Relaxed point defects in KSr3Ta2Ir2O12 (P42/n)

Each is one defect in a periodic cell, named by the atoms that it adds and removes. Nearby atoms may have rearranged, and its site needn't be the most stable one. Unless it was free, the lattice is the bulk crystal's, which may come from another functional.

One O vacancy (Ir8K4O47Sr12Ta8, net moment 3.1 μB), relaxed in r2SCAN:
79
Lattice="-7.9453 -7.9453 0 0 7.9453 7.9601 -15.8905 15.8905 15.9202" pbc="T T T"
Ta -3.971 -3.97 0
O -8.09 -4.132 2.026
Sr -5.875 -2.05 2
O -4.059 -0.128 2.014
O -7.946 -1.986 3.717
O -3.957 1.964 3.935
Ir -3.975 3.971 3.98
O -5.955 -0.036 4.091
O -1.964 3.925 4.059
Sr -5.871 5.897 5.934
K -9.909 -1.97 5.973
O -7.992 -0.071 6.008
Sr -9.912 1.972 5.984
Sr -5.987 1.953 5.969
O -4.102 3.864 5.991
O -7.948 1.987 7.775
O -13.959 -0.042 7.907
O -9.952 3.928 7.915
O -3.993 5.939 7.909
Ta -7.933 0.013 7.952
O -11.901 2.009 8.001
Ta -11.92 3.972 7.965
Ir -7.941 3.991 7.987
O -5.932 4.038 8.041
Ir -3.98 7.948 7.965
O -1.963 7.999 8.085
O -7.939 6.036 8.284
Sr -9.945 1.978 9.934
O -11.805 4.059 9.937
K -13.885 2.011 9.952
O -16.043 3.862 9.976
Sr -9.985 5.911 9.951
O -12.058 7.822 9.986
O -15.897 5.935 11.731
O -9.931 7.982 11.697
Ir -7.945 7.945 11.83
Ta -15.893 3.983 11.941
O -13.927 4.031 11.869
Ta -11.926 7.946 11.936
O -11.88 9.911 11.893
Ir -11.914 11.923 11.95
O -11.927 5.981 11.997
O -9.907 11.839 12.034
O -13.879 7.908 12.131
O -7.942 9.936 12.074
Sr -21.852 5.978 13.946
O -16.015 7.797 13.935
O -11.815 8.071 13.904
Sr -13.857 9.978 13.903
O -7.793 12.055 13.911
K -9.98 13.851 13.914
O -12.04 11.823 13.955
O -21.849 7.915 15.759
Ta -15.903 7.929 15.76
O -15.901 9.874 15.847
O -17.897 11.866 15.848
Ir -15.889 11.91 15.926
O -11.933 13.885 15.899
Ir -11.9 15.894 15.947
O -19.828 9.958 15.982
O -13.882 11.966 15.986
O -15.868 13.928 16.069
O -9.855 15.925 16.224
K -21.85 9.937 17.908
Sr -17.956 10.016 17.921
O -19.725 12.037 17.897
Sr -17.85 13.938 17.883
Sr -13.916 13.906 17.897
O -15.81 15.994 17.878
O -17.901 15.929 19.719
O -21.871 11.993 19.83
Ta -19.853 15.89 19.902
Ir -15.892 15.89 19.876
Ta -15.889 19.856 19.897
O -19.903 13.929 19.969
O -15.887 17.903 20.118
O -19.749 16.021 21.873
Sr -17.941 17.95 21.854
O -15.743 19.987 21.863
